Relaxed structures: Pm-3m LaB6(111) on Pm-3m BaNbO3(111)

1 cell of LaB6(111) on 1 of BaNbO3(111), with [1-10] along [10-1]; the film is strained by −1.5% and −1.5% in the plane and +0.9% along its normal. The learned potential PET-MAD placed the film on the substrate, for up to three pairs of terminations. DFT then relaxed up to 6 Å on each side of the interface, with the rest of the substrate held and the rest of the film rigid, and the same atoms of each slab alone.

The interface (30 B, 5 Ba, 5 La, 5 Nb and 15 O atoms), relaxed in r2SCAN+rVV10:
60
Lattice="5.78 0 0 -2.89 5.0056 0 0 0 35.84" pbc="T T F"
Ba 2.885 1.675 6.578
O 0.019 1.636 6.892
O -1.488 4.166 6.899
O 1.462 4.206 6.894
Nb 5.776 0.002 7.719
Ba -0.002 3.338 8.932
O 1.474 0.848 9.218
O 4.311 0.853 9.218
O 2.885 3.307 9.219
Nb 2.89 1.67 10.244
Ba 0 0 11.503
O 2.89 0 11.503
O -1.445 2.503 11.503
O 1.445 2.503 11.503
Nb -0.001 3.338 12.655
O 0.004 1.669 13.795
O -1.439 4.168 13.789
O 1.448 4.168 13.797
Ba 2.888 1.669 13.892
Nb 5.775 0.001 15.172
O 1.442 0.826 16.128
O 4.339 0.832 16.124
Ba 0 3.335 16.096
O 2.895 3.344 16.128
Nb 2.885 1.666 17.654
B -0.881 2.827 18.778
B 0.889 2.82 18.775
B 0 4.352 18.777
La 2.892 4.998 19.249
B 2.898 0.617 19.837
B 1.987 2.186 19.837
B 3.802 2.185 19.837
B 2.027 1.161 21.273
B 3.765 1.164 21.271
B 2.89 2.666 21.272
La 0.005 3.332 21.558
B 0.878 0.494 22.239
B 4.915 0.502 22.242
B 2.891 3.994 22.239
B 0.012 1.002 23.67
B -2.018 4.49 23.67
B 2.019 4.505 23.671
La 2.895 1.665 24.167
B 0.026 2.339 24.644
B -0.868 3.812 24.647
B 0.856 3.845 24.646
B -0.865 2.827 26.099
B 0.876 2.833 26.1
B -0.001 4.338 26.098
La -2.883 4.997 26.555
B 2.892 0.668 27.088
B 2.033 2.165 27.091
B 3.757 2.159 27.089
B 2.042 1.171 28.57
B 3.749 1.169 28.569
B 2.897 2.645 28.574
La -0.001 3.329 28.917
B 0.809 0.457 29.341
B 4.983 0.454 29.335
B 2.899 4.074 29.339

The strained slab of Pm-3m LaB6(111) alone (30 B and 5 La atoms), relaxed in r2SCAN+rVV10:
35
Lattice="5.78 0 0 -2.89 5.0056 0 0 0 24" pbc="T T F"
B -0.81 2.866 6.777
B 0.799 2.864 6.777
B -0.004 4.258 6.777
La 2.883 5 7.243
B 2.887 0.661 7.597
B 2.019 2.16 7.598
B 3.751 2.161 7.597
B 2.012 1.154 9.054
B 3.761 1.158 9.054
B 2.882 2.671 9.054
La -0.007 3.331 9.61
B 0.874 0.497 10.067
B 4.898 0.503 10.067
B 2.88 3.984 10.067
B 0 1.007 11.501
B -2.027 4.488 11.502
B 2.001 4.501 11.502
La 2.881 1.664 12.012
B 0.012 2.339 12.489
B -0.881 3.812 12.492
B 0.843 3.845 12.491
B -0.879 2.827 13.944
B 0.862 2.833 13.945
B -0.014 4.337 13.943
La 2.884 4.997 14.401
B 2.878 0.668 14.933
B 2.019 2.165 14.936
B 3.744 2.159 14.934
B 2.028 1.171 16.415
B 3.735 1.169 16.414
B 2.883 2.645 16.419
La -0.015 3.329 16.763
B 0.795 0.457 17.187
B 4.969 0.454 17.18
B 2.885 4.074 17.184
